Relaxed structures from a DFT study of a regular O atom near the interface of amorphous HfO2 on amorphous InGaZn4O7

They can include metastable forms and reference structures, such as a clean host or a free molecule. Learned potentials proposed many of the starting structures, and made any amorphous part.

A reaction's end (Ga11HHf40In11O157Zn44, charge +1), relaxed in r2SCAN:
264
Lattice="11 0 0 0 11 0 0 0 26.5684" pbc="T T T"
O 4.398 8.603 0.123
O 10.935 7.07 0.541
O 2.963 6.456 0.653
In 1.456 2.517 0.892
O 6.795 8.943 0.884
O 9.726 9.463 0.856
Zn 7.368 7.086 1.099
Zn 0.143 10.765 1.099
O 6.186 5.549 1.334
Zn 5.922 1.77 1.43
O 1.889 9.97 1.391
O 1.307 4.487 1.499
Zn 2.879 8.361 1.452
O 5.175 10.956 1.508
In 8.005 10.487 1.579
O 10.855 1.556 2.046
Zn 4.434 6.007 1.981
Zn 3.333 0.049 2.157
Zn 10.174 7.903 2.175
O 7.808 1.418 2.313
O 2.627 1.842 2.493
O 5.388 3.234 2.546
Zn 5.557 9.114 2.494
O 8.901 4.11 2.657
Zn 6.919 4.348 2.712
Ga 9.294 2.345 2.803
O 8.432 7.24 2.77
O 4.237 7.798 2.866
Zn 1.482 5.181 3.248
O 3.467 5.414 3.618
O 0.119 6.515 3.642
O 7.053 9.936 3.562
Zn 0.99 1.839 3.743
In 3.748 3.206 3.744
O 10.268 9.18 3.895
O 3.994 10.578 4.003
In 9.051 5.702 4.117
Zn 5.798 0.222 4.374
O 1.732 3.525 4.449
O 9.964 1.877 4.533
Zn 8.222 8.694 4.466
O 7.103 4.867 4.624
Ga 3.622 7.04 4.615
O 2.197 8.356 4.559
Zn 10.153 10.936 4.736
Ga 0.408 7.962 4.762
O 5.048 2.056 5.023
O 1.276 0.293 5.098
Ga 2.749 10.029 5.171
Zn 6.384 3.353 5.491
O 8.286 7.191 5.662
O 5.068 7.384 5.699
Zn 1.062 4.691 5.928
O 10.063 4.963 5.858
Zn 9.573 3.073 6.125
Zn 6.537 6.139 6.095
O 8.897 10.375 6.102
O 2.398 6.101 6.253
O 6.021 10.843 6.371
Ga 1.191 1.354 6.648
O 0.101 7.939 6.568
O 7.782 2.417 6.737
Zn 5.381 8.982 6.738
Zn 4.687 1.3 6.762
Ga 7.701 0.498 6.936
O 0.475 3.003 6.93
O 5.359 4.503 6.873
O 3.309 9.488 6.882
In 9.476 6.577 7.325
O 2.864 1.128 7.393
Zn 10.216 9.567 7.377
Zn 3.721 5.302 7.477
Zn 2 7.671 7.545
O 0.09 0.316 7.704
O 7.637 5.528 7.965
O 6.361 8.345 8.342
In 6.59 3.657 8.42
O 5.241 2.019 8.497
Ga 2.676 10.463 8.464
O 7.711 0.273 8.749
Zn 0.653 3.892 8.725
O 10.696 5.576 8.734
O 3.498 6.906 8.836
O 9.414 8.389 8.752
O 1.458 9.101 8.824
O 2.617 4.152 8.875
Zn 3.329 2.363 9.203
Ga 0.242 0.933 9.444
Zn 4.645 8.363 9.437
Zn 5.756 0.547 9.621
In 6.747 6.463 9.601
O 4.206 10.256 9.59
O 2.049 0.783 9.825
O 10.68 2.606 9.813
In 7.721 9.348 9.796
O 5.351 4.9 10.021
In 10.961 8.947 10.317
Zn 8.275 1.363 10.428
O 7.376 3.128 10.408
In 3.293 5.518 10.438
O 10.111 10.883 10.388
Ga 10.287 5.923 10.468
O 6.056 7.999 10.849
O 8.435 6.128 10.882
O 4.082 2.102 11.037
O 0.549 7.112 11.08
O 6.912 10.989 11.095
Zn 5.58 3.363 11.358
O 8.943 8.868 11.501
In 3.331 10.989 11.522
Zn 8.417 4.277 11.646
O 10.417 4.561 11.73
Zn 10.768 2.637 11.769
O 1.589 9.796 11.922
O 2.285 4.599 12.063
O 3.714 6.886 12.101
Zn 2.07 7.957 12.188
Zn 9.409 10.633 12.243
O 9.085 1.609 12.298
Zn 2.748 2.678 12.386
Zn 8.302 7.39 12.553
Ga 5.173 7.95 12.555
O 4.707 9.735 12.584
Zn 6.374 10.783 12.938
O 1.024 1.825 12.957
Zn 0.564 5.458 13.072
O 5.146 4.015 13.161
O 6.541 7.036 13.423
O 3.715 0.939 13.456
O 8.18 4.115 13.574
Zn 3.491 5.141 13.582
Zn 1.046 10.861 13.679
O 6.543 1.617 13.783
O 1.384 7.125 13.791
Ga 8.272 2.282 13.868
O 9.542 6.674 13.896
O 10.202 9.983 13.877
Zn 6.477 5.092 13.982
Zn 10.742 8.134 14.332
O 7.153 9.601 14.287
O 2.951 3.215 14.395
O 10.929 4.278 14.639
Zn 4.072 10.26 14.598
Hf 4.804 2.235 14.664
O 4.506 8.22 14.748
O 2.177 9.719 14.883
Hf 1.126 2.689 14.961
O 9.309 1.542 15.197
Hf 9.278 5.264 15.352
O 3.124 5.761 15.408
Hf 2.571 7.715 15.439
Hf 8.732 10.353 15.362
Hf 6.493 7.855 15.529
O 0.981 0.855 15.588
O 7.261 5.904 15.614
O 4.753 0.699 16.025
O 5.117 3.769 16.032
O 8.452 8.368 16.119
O 0.631 7.961 16.174
O 8.192 3.771 16.256
O 7.516 0.482 16.545
O 10.234 10.022 16.616
O 1.817 3.298 16.793
Hf 1.298 10.28 16.853
O 5.393 6.588 17.027
O 5.863 9.118 17.018
Hf 3.387 4.598 17.056
O 9.803 6.043 17.145
O 2.885 8.784 17.211
Hf 8.707 2.072 17.251
Hf 6.592 4.738 17.382
Hf 10.057 8.065 17.452
Hf 5.833 0.081 17.661
O 1.939 0.688 18.084
O 10.248 3.521 18.086
O 2.957 6.207 18.242
Hf 4.464 7.941 18.197
O 10.151 1.041 18.305
O 7.252 2.913 18.379
Hf 0.905 2.297 18.508
O 4.869 4.277 18.484
O 0.287 9.418 18.658
O 7.679 5.838 18.779
O 8.72 8.7 18.922
O 7.515 0.351 19.011
O 4.739 9.884 18.987
O 5.06 1.491 19.202
O 2.315 3.782 19.186
Hf 9.556 5.103 19.19
O 0.321 6.868 19.355
Hf 9.363 10.629 19.584
O 5.623 7.407 19.832
Hf 4.161 3.211 20.049
Hf 1.901 5.693 19.99
Hf 7.649 7.663 20.267
Hf 1.072 8.77 20.347
Hf 7.223 2.01 20.353
O 8.67 3.654 20.437
O 0.647 1.993 20.528
O 2.808 7.581 20.517
O 2.391 10.307 20.584
Hf 4.348 10.98 20.564
O 10.986 4.67 20.744
O 9.005 1.156 20.886
O 9.055 6.453 20.894
O 5.868 3.446 21.082
O 10.884 10.345 21.076
O 3.321 1.672 21.229
O 3.523 4.955 21.182
O 8.327 9.527 21.302
O 6.164 0.515 21.424
Hf 10.068 2.764 21.595
Hf 4.66 7.393 21.664
Hf 1.577 0.699 21.871
O 4.717 9.449 21.893
O 6.703 7.936 22.145
O 10.979 8.038 22.075
O 1.439 6.019 22.276
Hf 10.358 5.951 22.352
O 7.709 2.512 22.709
O 5.596 5.874 22.683
Hf 6.597 10.014 22.685
Hf 9.851 9.868 22.845
O 10.808 1.162 22.96
O 1.546 3.312 22.976
Hf 6.385 4.042 22.955
Hf 2.878 4.657 23.118
O 1.718 9.76 23.07
O 10.081 4.056 23.245
O 8.081 5.445 23.202
H 8.748 4.703 23.375
O 3.548 7.382 23.382
Hf 1.536 7.769 23.507
O 4.525 3.439 23.626
O 8.26 10.876 23.581
O 8.808 8.236 23.776
O 2.281 1.046 23.85
Hf 7.058 7.082 24.107
O 5.712 0.577 24.242
Hf 0.529 2.39 24.544
O 10.956 6.696 24.452
O 6.06 8.861 24.495
Hf 7.701 1.495 24.641
O 10.783 9.624 24.708
O 2.456 5.669 24.834
Hf 4.038 1.867 24.899
O 7.265 3.649 25.033
O 9.53 2.01 25.148
Hf 1.84 10.415 25.083
O 5.588 6.1 25.274
Zn 9.151 3.954 25.372
O 2.101 8.384 25.357
Hf 3.906 7.152 25.467
O 2.395 2.91 25.635
Hf 9.846 8.049 25.619
O 3.667 0.012 25.772
O 0.002 4.045 25.819
O 8.194 6.901 25.869
O 0.799 0.868 26.088
Hf 5.571 10.168 26.067
O 7.277 0.38 26.324
Zn 5.929 4.405 26.31
O 5.166 2.592 26.352
Hf 1.126 5.638 26.425

A reaction's end (Ga11HHf40In11O157Zn44, charge +1), relaxed in r2SCAN:
264
Lattice="11 0 0 0 11 0 0 0 26.5684" pbc="T T T"
O 4.371 8.671 0.116
O 3.084 6.485 0.554
O 0.033 7.106 0.624
In 1.506 2.637 0.86
O 6.761 8.967 0.981
O 9.766 9.498 0.982
Zn 0.134 10.866 1.113
Zn 7.396 7.144 1.227
O 1.911 10.032 1.234
Zn 6.043 1.78 1.356
O 6.204 5.639 1.426
Zn 2.866 8.387 1.391
O 5.188 0.019 1.547
O 1.393 4.603 1.458
In 8.017 10.468 1.693
O 10.877 1.65 2.029
Zn 4.428 6.074 1.975
Zn 3.33 0.097 2.109
Zn 10.225 7.907 2.248
O 7.823 1.418 2.41
O 5.366 3.263 2.38
O 2.632 1.882 2.469
Zn 5.507 9.161 2.566
O 8.894 4.132 2.709
Zn 6.91 4.345 2.73
Ga 9.313 2.375 2.827
O 8.472 7.293 2.859
O 4.167 7.847 2.864
Zn 1.493 5.211 3.238
O 3.494 5.434 3.612
O 7.038 9.936 3.626
Zn 1.012 1.874 3.729
In 3.778 3.241 3.68
O 0.129 6.519 3.69
O 10.292 9.196 3.956
O 3.989 10.601 3.974
In 9.043 5.714 4.159
Zn 5.795 0.276 4.35
O 1.751 3.558 4.426
O 9.997 1.887 4.548
Zn 8.238 8.722 4.542
O 7.077 4.888 4.629
Ga 3.611 7.056 4.622
O 2.192 8.375 4.586
Ga 0.417 7.964 4.811
Zn 10.178 10.956 4.767
O 5.061 2.101 4.978
O 1.299 0.321 5.084
Ga 2.762 10.05 5.162
Zn 6.403 3.37 5.518
O 8.275 7.193 5.714
O 5.069 7.413 5.685
Zn 1.064 4.698 5.911
O 10.061 4.964 5.883
Zn 9.586 3.072 6.137
Zn 6.522 6.159 6.107
O 8.893 10.372 6.109
O 2.404 6.109 6.245
O 6.011 10.874 6.358
Ga 1.204 1.363 6.641
O 0.101 7.925 6.609
Zn 4.683 1.335 6.729
O 7.79 2.42 6.738
Zn 5.382 9.007 6.734
Ga 7.693 0.502 6.934
O 0.49 3.01 6.922
O 5.365 4.515 6.883
O 3.32 9.512 6.875
O 2.875 1.145 7.391
In 9.474 6.568 7.356
Zn 10.21 9.562 7.39
Zn 3.713 5.292 7.469
Zn 1.994 7.658 7.561
O 0.105 0.307 7.686
O 7.643 5.513 7.991
O 6.358 8.346 8.336
In 6.591 3.654 8.43
O 5.247 2.017 8.479
Ga 2.679 10.461 8.453
O 7.71 0.265 8.745
Zn 0.656 3.884 8.722
O 10.709 5.571 8.748
O 3.494 6.894 8.832
O 9.414 8.383 8.765
O 1.468 9.095 8.83
O 2.621 4.139 8.863
Zn 3.33 2.349 9.192
Ga 0.241 0.915 9.432
Zn 4.643 8.35 9.426
Zn 5.748 0.541 9.606
In 6.745 6.452 9.613
O 4.206 10.243 9.583
O 2.046 0.766 9.818
O 10.668 2.589 9.784
In 7.717 9.337 9.796
O 5.35 4.884 10.025
In 10.97 8.93 10.323
Zn 8.263 1.337 10.427
O 7.373 3.107 10.407
In 3.291 5.5 10.427
O 10.118 10.864 10.384
Ga 10.286 5.907 10.48
O 6.038 7.979 10.847
O 8.435 6.118 10.891
O 4.085 2.067 11.021
O 0.543 7.097 11.096
O 6.892 10.966 11.084
Zn 5.576 3.331 11.345
O 8.932 8.858 11.504
In 3.333 10.947 11.509
Zn 8.407 4.264 11.637
Zn 10.743 2.612 11.737
O 10.409 4.535 11.728
O 1.592 9.751 11.918
O 2.268 4.561 12.031
O 3.706 6.843 12.105
Zn 2.062 7.913 12.217
Zn 9.425 10.61 12.249
O 9.073 1.574 12.288
Zn 2.724 2.639 12.345
Zn 8.303 7.383 12.564
Ga 5.165 7.905 12.559
O 4.706 9.692 12.592
O 1.003 1.759 12.89
Zn 6.386 10.725 12.932
O 5.131 3.964 13.145
Zn 0.564 5.415 13.076
O 3.67 0.877 13.437
O 6.54 6.995 13.414
Zn 3.48 5.088 13.545
O 8.162 4.08 13.553
Zn 1.06 10.781 13.665
O 6.532 1.565 13.773
O 1.38 7.072 13.816
Ga 8.253 2.25 13.853
O 9.526 6.657 13.916
O 10.202 9.924 13.88
Zn 6.465 5.054 13.951
O 7.162 9.545 14.288
O 2.905 3.155 14.354
Zn 10.759 8.086 14.369
Hf 4.773 2.175 14.623
O 10.893 4.228 14.614
Zn 4.064 10.196 14.586
O 4.506 8.157 14.751
Hf 1.065 2.6 14.879
O 2.18 9.628 14.881
O 9.319 1.499 15.167
Hf 9.27 5.237 15.354
O 3.119 5.693 15.361
Hf 8.74 10.282 15.369
O 0.984 0.768 15.546
Hf 2.584 7.641 15.482
Hf 6.483 7.807 15.538
O 7.242 5.857 15.596
O 4.75 0.634 15.992
O 5.064 3.697 15.979
O 8.176 3.723 16.204
O 0.644 7.907 16.221
O 8.437 8.333 16.171
O 7.53 0.424 16.547
O 10.252 9.964 16.619
O 1.722 3.208 16.698
Hf 1.314 10.215 16.843
Hf 3.312 4.492 16.981
O 5.403 6.567 17.038
O 5.849 9.073 17.025
Hf 8.713 2.037 17.192
O 9.792 6.015 17.156
O 2.916 8.753 17.221
Hf 6.553 4.689 17.333
Hf 10.061 8.036 17.502
Hf 5.828 0.024 17.633
O 1.937 0.645 18.067
O 10.186 3.478 18.089
O 2.906 6.158 18.134
Hf 4.473 7.898 18.233
O 10.111 0.993 18.311
O 7.226 2.822 18.301
Hf 0.868 2.238 18.446
O 4.81 4.229 18.391
O 7.636 5.679 18.729
O 0.313 9.407 18.679
O 7.497 0.271 19.038
O 2.275 3.738 18.985
O 8.765 8.676 19.023
O 4.729 9.849 18.995
O 5.066 1.432 19.141
Hf 9.486 5.064 19.179
O 0.279 6.875 19.363
Hf 9.354 10.624 19.65
Hf 4.082 3.14 19.922
Hf 1.886 5.654 19.879
O 5.688 7.464 19.896
Hf 7.206 1.98 20.239
O 2.862 7.532 20.417
Hf 1.055 8.737 20.366
O 0.675 1.965 20.487
O 8.634 3.611 20.484
Hf 7.662 7.755 20.452
Hf 4.382 10.985 20.555
O 10.991 4.651 20.703
O 2.426 10.223 20.673
O 5.867 3.492 20.845
O 8.979 6.381 20.946
O 8.963 1.188 20.953
O 3.296 4.682 21.028
O 10.88 10.338 21.095
O 3.313 1.634 21.171
O 6.179 0.596 21.448
O 8.299 9.548 21.407
Hf 10.151 2.776 21.567
Hf 4.607 7.558 21.693
Hf 1.6 0.667 21.88
O 4.786 9.578 21.945
O 10.957 8.031 22.106
O 1.48 6.059 22.241
Hf 10.386 5.915 22.33
O 6.649 7.883 22.296
O 4.89 5.799 22.602
Hf 6.238 4.202 22.656
Hf 6.614 10.126 22.798
O 10.842 1.176 22.939
O 1.577 3.272 22.959
Hf 2.946 4.656 23.028
Hf 9.943 9.957 22.98
O 7.348 2.652 23.129
O 10.068 4.112 23.167
O 1.484 9.799 23.169
O 7.668 5.489 23.346
O 3.532 7.86 23.417
O 4.534 3.381 23.494
Hf 1.521 7.765 23.543
O 8.317 10.995 23.657
O 2.357 0.996 23.853
O 8.891 8.328 23.883
O 5.797 0.477 24.287
Hf 7.216 7.184 24.295
Hf 0.679 2.333 24.53
O 10.969 6.682 24.52
O 6.013 8.853 24.584
H 7.574 4.555 24.746
O 2.572 5.819 24.685
Hf 7.746 1.601 24.803
Hf 4.163 1.866 24.832
O 10.737 9.796 24.907
O 9.641 2.087 25.1
Zn 9.559 4.104 25.139
Hf 1.894 10.408 25.215
O 5.654 6.119 25.295
Hf 4.037 7.274 25.35
O 1.984 8.349 25.449
O 7.726 4.004 25.557
O 2.648 2.878 25.674
O 0.356 4.045 25.728
Hf 9.961 8.131 25.744
O 3.734 0.067 25.799
O 8.285 7.072 26.042
O 0.894 0.938 26.127
O 5.584 2.579 26.099
Hf 5.611 10.198 26.132
O 7.336 0.388 26.438
Zn 5.979 4.483 26.436
Hf 1.276 5.775 26.366

A reaction's end (Ga11HHf40In11O157Zn44, charge +1), relaxed in r2SCAN:
264
Lattice="11 0 0 0 11 0 0 0 26.5684" pbc="T T T"
O 4.393 8.604 0.156
O 10.905 7.091 0.553
O 2.943 6.47 0.666
In 1.459 2.511 0.852
O 6.79 8.972 0.901
O 9.72 9.498 0.857
Zn 0.166 10.787 1.071
O 6.162 5.534 1.32
Zn 7.21 7.156 1.292
Zn 5.893 1.79 1.437
O 1.268 4.474 1.474
Zn 2.875 8.355 1.482
O 1.873 9.954 1.461
O 5.169 10.972 1.517
In 7.994 10.517 1.6
O 10.847 1.571 2.022
Zn 4.402 5.987 1.98
Zn 3.32 0.063 2.148
Zn 10.161 7.923 2.191
O 7.793 1.454 2.308
O 2.618 1.855 2.478
Zn 5.509 9.183 2.543
O 5.372 3.248 2.563
O 8.892 4.138 2.669
Zn 6.913 4.343 2.715
Ga 9.295 2.372 2.779
O 8.421 7.275 2.818
O 4.261 7.784 2.881
Zn 1.455 5.176 3.221
O 3.438 5.415 3.616
O 0.107 6.52 3.643
O 7.054 9.967 3.577
Zn 0.978 1.847 3.718
In 3.726 3.213 3.75
O 10.27 9.19 3.899
O 4.012 10.567 3.991
In 9.038 5.719 4.139
Zn 5.801 0.26 4.385
O 1.71 3.53 4.44
O 9.961 1.887 4.514
Zn 8.223 8.739 4.517
O 7.086 4.887 4.625
Ga 3.618 7.036 4.622
O 2.2 8.36 4.553
Zn 10.161 10.95 4.727
Ga 0.412 7.967 4.759
O 5.034 2.069 5.029
O 1.285 0.306 5.085
Ga 2.753 10.035 5.159
Zn 6.374 3.369 5.492
O 8.277 7.208 5.683
O 5.057 7.386 5.715
Zn 1.056 4.704 5.921
O 10.056 4.972 5.865
Zn 9.574 3.078 6.115
Zn 6.532 6.152 6.11
O 8.895 10.377 6.089
O 2.397 6.108 6.251
O 6.021 10.853 6.374
Ga 1.194 1.366 6.636
O 0.102 7.946 6.565
O 7.781 2.424 6.725
Zn 5.373 8.992 6.743
Zn 4.688 1.309 6.77
Ga 7.703 0.507 6.931
O 0.475 3.013 6.924
O 5.354 4.509 6.878
O 3.309 9.504 6.874
In 9.474 6.589 7.334
O 2.862 1.142 7.39
Zn 10.224 9.576 7.372
Zn 3.717 5.314 7.482
Zn 1.999 7.679 7.545
O 0.083 0.333 7.688
O 7.632 5.537 7.969
O 6.359 8.355 8.343
In 6.588 3.667 8.422
O 5.242 2.028 8.5
Ga 2.678 10.476 8.458
O 7.716 0.282 8.742
Zn 0.653 3.9 8.72
O 10.699 5.585 8.73
O 9.416 8.402 8.746
O 3.494 6.919 8.838
O 1.452 9.119 8.811
O 2.616 4.165 8.877
Zn 3.325 2.375 9.203
Ga 0.241 0.944 9.431
Zn 4.645 8.373 9.445
Zn 5.758 0.557 9.623
In 6.744 6.474 9.606
O 4.205 10.267 9.585
O 2.047 0.794 9.818
O 10.681 2.616 9.811
In 7.723 9.358 9.793
O 5.351 4.91 10.023
In 10.963 8.96 10.312
Zn 8.281 1.371 10.418
O 7.376 3.136 10.405
In 3.294 5.528 10.443
O 10.112 10.894 10.378
Ga 10.294 5.932 10.465
O 8.441 6.137 10.875
O 6.059 8.013 10.853
O 4.08 2.113 11.033
O 0.559 7.123 11.062
O 6.917 10.998 11.089
Zn 5.58 3.371 11.359
In 3.331 0.003 11.519
O 8.951 8.879 11.496
Zn 8.424 4.285 11.634
O 10.424 4.569 11.723
Zn 10.777 2.644 11.769
O 1.589 9.81 11.914
O 2.292 4.609 12.071
O 3.717 6.903 12.091
Zn 2.075 7.971 12.168
Zn 9.419 10.643 12.238
O 9.09 1.616 12.285
Zn 2.749 2.684 12.392
Zn 8.304 7.4 12.541
Ga 5.171 7.964 12.564
O 4.711 9.754 12.578
Zn 6.38 10.793 12.934
O 1.023 1.841 12.973
Zn 0.575 5.46 13.064
O 5.148 4.025 13.16
O 6.548 7.038 13.411
O 3.712 0.958 13.451
O 8.186 4.121 13.561
Zn 3.492 5.142 13.602
Zn 1.048 10.887 13.683
O 6.543 1.626 13.774
O 1.388 7.135 13.769
Ga 8.272 2.288 13.85
O 9.548 6.681 13.879
O 10.212 9.993 13.873
Zn 6.485 5.098 13.973
Zn 10.745 8.141 14.313
O 7.16 9.598 14.277
O 2.959 3.228 14.394
O 10.941 4.288 14.637
Zn 4.078 10.278 14.59
Hf 4.809 2.249 14.668
O 4.516 8.223 14.717
O 2.181 9.748 14.878
Hf 1.145 2.712 14.985
O 9.309 1.54 15.174
Hf 9.285 5.274 15.336
O 3.111 5.776 15.428
Hf 2.575 7.732 15.406
Hf 8.74 10.344 15.358
Hf 6.507 7.854 15.513
O 0.974 0.88 15.61
O 7.265 5.907 15.608
O 4.764 0.699 16.01
O 5.115 3.78 16.033
O 0.637 7.966 16.149
O 8.465 8.36 16.106
O 8.203 3.778 16.235
O 7.534 0.474 16.542
O 10.235 10.023 16.625
O 1.849 3.326 16.817
Hf 1.302 10.284 16.856
O 5.372 6.561 17.012
O 5.872 9.104 17.001
Hf 3.401 4.648 17.103
O 9.816 6.036 17.129
Hf 8.737 2.078 17.207
O 2.893 8.77 17.186
Hf 6.6 4.719 17.368
Hf 10.08 8.048 17.444
Hf 5.841 0.071 17.651
O 1.943 0.692 18.086
O 10.258 3.521 18.058
Hf 4.467 7.927 18.175
O 10.144 1.041 18.306
O 7.241 2.85 18.321
O 2.97 6.22 18.327
Hf 0.914 2.303 18.512
O 4.887 4.263 18.501
O 0.311 9.391 18.644
O 7.682 5.817 18.756
O 8.741 8.649 18.924
O 7.483 0.26 19.011
O 4.723 9.875 18.956
O 5.086 1.485 19.207
O 2.31 3.782 19.248
Hf 9.565 5.098 19.18
O 0.289 6.845 19.357
Hf 9.355 10.597 19.55
O 5.622 7.413 19.829
Hf 4.184 3.218 20.082
Hf 1.848 5.66 20.081
Hf 7.197 1.967 20.295
Hf 7.651 7.657 20.281
O 8.644 3.61 20.368
Hf 1.042 8.747 20.368
O 0.624 1.973 20.518
Hf 4.34 10.954 20.545
O 2.738 7.562 20.636
O 2.38 10.289 20.551
O 10.94 4.656 20.733
O 8.965 1.089 20.858
O 8.965 6.378 20.959
O 5.894 3.39 21.114
O 10.87 10.327 21.053
O 3.325 1.651 21.186
O 3.586 5.013 21.2
O 8.358 9.481 21.313
O 6.148 0.502 21.428
Hf 10.004 2.711 21.554
Hf 4.656 7.361 21.647
Hf 1.581 0.688 21.832
O 4.688 9.422 21.883
O 10.917 7.986 22.098
O 6.691 7.981 22.163
O 1.394 5.933 22.318
Hf 10.235 5.868 22.456
O 5.778 5.87 22.627
O 7.864 2.526 22.688
Hf 6.556 10.042 22.728
Hf 9.851 9.882 22.82
O 10.834 1.112 22.946
O 1.742 3.251 22.966
Hf 6.537 4.031 22.97
O 1.678 9.708 23.012
Hf 2.955 4.681 23.147
O 10.307 3.912 23.183
O 3.574 7.243 23.367
O 8.295 5.495 23.496
Hf 1.542 7.71 23.457
O 4.628 3.477 23.636
O 8.26 10.88 23.558
O 2.35 0.992 23.792
O 8.75 8.289 23.937
Hf 7.034 7.046 24.013
O 5.722 0.568 24.229
Hf 0.557 2.437 24.481
O 10.956 6.74 24.495
O 6.011 8.852 24.517
Hf 7.748 1.486 24.672
O 10.801 9.674 24.719
Zn 9.153 4.048 24.833
Hf 4.054 1.879 24.853
O 2.459 5.659 24.874
O 7.186 3.565 24.987
Hf 1.863 10.423 25.015
O 9.552 2.052 25.101
O 5.605 6.104 25.248
O 2.145 8.394 25.289
Hf 3.905 7.156 25.487
O 2.4 2.897 25.597
Hf 9.904 8.169 25.639
O 10.979 4.095 25.724
O 3.671 0.021 25.768
O 0.822 0.865 26.054
O 8.21 6.846 26.055
Hf 5.557 10.168 26.07
O 7.286 0.367 26.323
Zn 5.887 4.383 26.268
H 8.551 5.965 26.254
O 5.116 2.584 26.372
Hf 1.081 5.637 26.405
